Relaxed point defects in Mg2GaSbO6 (R3)

Each is one defect in a periodic cell, named by the atoms that it adds and removes. Nearby atoms may have rearranged, and its site needn't be the most stable one. Unless it was free, the lattice is the bulk crystal's, which may come from another functional.

One interstitial H atom (Ga8HMg16O48Sb8, charge +1), loosely relaxed in r2SCAN+rVV10:
81
Lattice="-5.1026 -8.838 0 -10.2052 0 0 -5.1026 -2.946 -9.2647" pbc="T T T"
Mg -15.348 -8.784 -9.002
Mg -10.164 -8.821 -8.951
Mg -12.749 -4.427 -8.955
H -14.267 -11.115 -8.918
Mg -7.648 -4.437 -8.932
O -14.39 -10.464 -8.144
O -12.055 -8.983 -8.075
O -14.492 -7.207 -8.06
O -9.372 -7.198 -8.053
O -14.578 -4.543 -8.055
O -6.837 -2.771 -8.057
O -9.194 -10.368 -8.046
O -17.131 -8.958 -8.044
O -11.736 -5.957 -8.05
O -6.636 -5.952 -8.049
O -9.489 -4.528 -8.018
O -11.949 -2.799 -8.024
Ga -12.762 -7.37 -7.225
Ga -7.641 -7.368 -7.2
Ga -5.075 -2.966 -7.206
Ga -10.285 -3.028 -7.084
Sb -17.866 -10.309 -6.734
Sb -12.697 -10.336 -6.725
Sb -15.303 -5.902 -6.739
Sb -10.202 -5.928 -6.733
O -13.507 -8.783 -5.888
O -16.136 -10.49 -5.806
O -11 -10.478 -5.803
O -8.363 -8.739 -5.805
O -16.307 -7.308 -5.814
O -11.216 -7.34 -5.829
O -13.582 -6.078 -5.818
O -8.482 -6.067 -5.809
O -10.921 -4.364 -5.768
O -5.814 -4.318 -5.823
O -13.753 -2.885 -5.805
O -8.658 -2.877 -5.843
Mg -15.307 -8.843 -4.98
Mg -10.185 -8.834 -4.962
Mg -12.767 -4.435 -4.964
Mg -7.646 -4.427 -4.977
Mg -12.745 -7.361 -4.323
Mg -7.645 -7.36 -4.319
Mg -10.2 -2.953 -4.276
Mg -5.084 -2.94 -4.305
O -11.738 -8.898 -3.434
O -6.652 -8.877 -3.382
O -14.573 -7.486 -3.442
O -9.474 -7.474 -3.411
O -11.936 -5.721 -3.418
O -6.824 -5.729 -3.409
O -9.175 -4.472 -3.427
O -4.08 -4.464 -3.415
O -12.023 -3.058 -3.416
O -6.92 -3.054 -3.428
O -9.381 -1.309 -3.426
O -4.254 -1.287 -3.371
Ga -10.199 -5.881 -2.592
Ga -5.078 -5.888 -2.59
Ga -7.641 -1.475 -2.576
Ga -2.522 -1.487 -2.571
Sb -15.277 -8.84 -2.118
Sb -10.219 -8.818 -2.107
Sb -12.746 -4.41 -2.103
Sb -7.64 -4.409 -2.113
O -13.569 -9.007 -1.187
O -10.94 -7.244 -1.189
O -5.729 -7.248 -1.192
O -13.74 -5.81 -1.178
O -8.65 -5.817 -1.184
O -11.018 -4.556 -1.196
O -5.928 -4.585 -1.175
O -8.365 -2.838 -1.192
O -3.257 -2.814 -1.183
O -11.22 -1.378 -1.177
O -6.098 -1.4 -1.183
O -8.566 -8.893 -1.021
Mg -7.499 -7.261 -0.44
Mg -12.762 -7.366 -0.339
Mg -10.196 -2.924 -0.344
Mg -5.098 -2.939 -0.345

One interstitial H atom (Ga8HMg16O48Sb8, charge -1), loosely relaxed in r2SCAN+rVV10:
81
Lattice="-5.1026 -8.838 0 -10.2052 0 0 -5.1026 -2.946 -9.2647" pbc="T T T"
H -14.506 -11.152 -9.078
Mg -15.33 -8.791 -8.986
Mg -10.186 -8.82 -8.926
Mg -12.744 -4.427 -8.933
Mg -7.63 -4.412 -8.913
O -14.517 -10.53 -8.312
O -9.148 -10.359 -8.076
O -17.116 -8.949 -8.051
O -12.011 -8.89 -8.108
O -14.505 -7.175 -8.081
O -9.363 -7.202 -8.052
O -11.736 -5.965 -8.068
O -9.495 -4.558 -8.061
O -14.58 -4.526 -8.074
O -6.765 -2.804 -8.132
O -6.637 -5.945 -8.045
O -11.926 -2.803 -8.037
Ga -12.766 -7.392 -7.219
Ga -7.635 -7.365 -7.195
Ga -5.097 -2.93 -7.237
Ga -10.214 -3.02 -7.081
Sb -17.839 -10.326 -6.743
Sb -15.288 -5.876 -6.737
Sb -10.211 -5.912 -6.737
Sb -12.688 -10.316 -6.503
O -16.115 -10.464 -5.812
O -10.785 -10.484 -5.793
O -8.319 -8.744 -5.809
O -13.565 -8.458 -5.789
O -16.312 -7.271 -5.804
O -11.182 -7.311 -5.804
O -8.492 -6.102 -5.802
O -13.573 -5.947 -5.84
O -11.009 -4.393 -5.81
O -5.822 -4.318 -5.812
O -8.817 -3.161 -5.755
O -13.694 -2.908 -5.825
Mg -15.298 -8.806 -4.98
Mg -10.147 -8.817 -4.992
Mg -7.651 -4.48 -4.963
Mg -12.766 -4.407 -4.947
Mg -7.635 -7.368 -4.319
Mg -12.766 -7.327 -4.35
Mg -10.189 -2.984 -4.297
Mg -5.073 -2.94 -4.342
O -11.739 -8.911 -3.457
O -6.638 -8.877 -3.398
O -14.575 -7.453 -3.389
O -9.468 -7.486 -3.433
O -11.942 -5.715 -3.406
O -6.831 -5.736 -3.403
O -9.196 -4.501 -3.372
O -4.081 -4.455 -3.4
O -12.017 -3.057 -3.404
O -6.928 -3.069 -3.423
O -9.384 -1.299 -3.424
O -4.239 -1.31 -3.39
Ga -10.205 -5.908 -2.578
Ga -5.09 -5.877 -2.558
Ga -7.651 -1.483 -2.586
Ga -2.52 -1.471 -2.553
Sb -15.288 -8.825 -2.105
Sb -10.215 -8.844 -2.148
Sb -12.745 -4.408 -2.092
Sb -7.65 -4.428 -2.091
O -10.965 -7.26 -1.25
O -13.567 -9.008 -1.187
O -5.777 -7.245 -1.179
O -8.642 -5.852 -1.166
O -13.739 -5.809 -1.165
O -11.023 -4.567 -1.177
O -5.908 -4.565 -1.201
O -8.366 -2.841 -1.186
O -3.253 -2.825 -1.171
O -11.201 -1.409 -1.205
O -6.098 -1.408 -1.198
O -8.526 -8.943 -1.125
Mg -12.753 -7.37 -0.332
Mg -10.195 -2.926 -0.328
Mg -5.093 -2.938 -0.33
Mg -7.522 -7.308 -0.234

One interstitial H atom (Ga8HMg16O48Sb8, atomic moments summing to 0.9 μB), loosely relaxed in r2SCAN+rVV10:
81
Lattice="-5.1026 -8.838 0 -10.2052 0 0 -5.1026 -2.946 -9.2647" pbc="T T T"
H -14.406 -11.139 -9.015
Mg -15.342 -8.791 -8.998
Mg -10.176 -8.82 -8.939
Mg -12.747 -4.428 -8.947
Mg -7.638 -4.422 -8.922
O -14.481 -10.501 -8.251
O -9.174 -10.362 -8.059
O -12.029 -8.933 -8.084
O -14.498 -7.195 -8.067
O -9.367 -7.199 -8.052
O -11.736 -5.959 -8.056
O -14.579 -4.535 -8.064
O -6.803 -2.78 -8.086
O -17.127 -8.953 -8.05
O -6.637 -5.948 -8.047
O -9.491 -4.541 -8.038
O -11.943 -2.803 -8.03
Ga -12.763 -7.379 -7.222
Ga -7.639 -7.367 -7.199
Ga -5.083 -2.95 -7.223
Ga -10.251 -3.016 -7.09
Sb -17.852 -10.317 -6.74
Sb -15.296 -5.891 -6.741
Sb -10.203 -5.918 -6.736
Sb -12.683 -10.323 -6.608
O -16.127 -10.474 -5.81
O -10.887 -10.485 -5.788
O -8.343 -8.74 -5.809
O -13.523 -8.61 -5.815
O -16.308 -7.29 -5.81
O -11.196 -7.32 -5.816
O -8.484 -6.08 -5.807
O -13.576 -6.018 -5.829
O -10.954 -4.372 -5.788
O -5.817 -4.319 -5.82
O -8.738 -3.01 -5.789
O -13.725 -2.898 -5.818
Mg -15.306 -8.825 -4.974
Mg -10.164 -8.822 -4.974
Mg -7.646 -4.454 -4.966
Mg -12.762 -4.422 -4.959
Mg -12.756 -7.352 -4.336
Mg -7.64 -7.363 -4.318
Mg -10.192 -2.965 -4.288
Mg -5.078 -2.942 -4.321
O -11.738 -8.908 -3.445
O -6.644 -8.878 -3.393
O -14.574 -7.47 -3.414
O -9.472 -7.479 -3.426
O -11.94 -5.719 -3.416
O -6.826 -5.732 -3.408
O -9.184 -4.488 -3.402
O -4.08 -4.461 -3.409
O -12.02 -3.055 -3.41
O -6.923 -3.064 -3.425
O -9.383 -1.304 -3.422
O -4.247 -1.299 -3.384
Ga -10.204 -5.895 -2.588
Ga -5.084 -5.883 -2.574
Ga -7.647 -1.482 -2.581
Ga -2.522 -1.476 -2.559
Sb -15.287 -8.833 -2.11
Sb -10.215 -8.829 -2.129
Sb -12.744 -4.41 -2.1
Sb -7.645 -4.421 -2.101
O -13.57 -9.008 -1.187
O -10.956 -7.252 -1.227
O -5.758 -7.247 -1.184
O -13.74 -5.81 -1.173
O -8.644 -5.838 -1.175
O -11.02 -4.562 -1.188
O -5.916 -4.575 -1.188
O -8.365 -2.842 -1.188
O -3.254 -2.822 -1.177
O -11.21 -1.393 -1.185
O -6.097 -1.404 -1.191
O -8.54 -8.925 -1.086
Mg -12.758 -7.369 -0.335
Mg -7.514 -7.291 -0.323
Mg -10.195 -2.928 -0.335
Mg -5.094 -2.938 -0.336
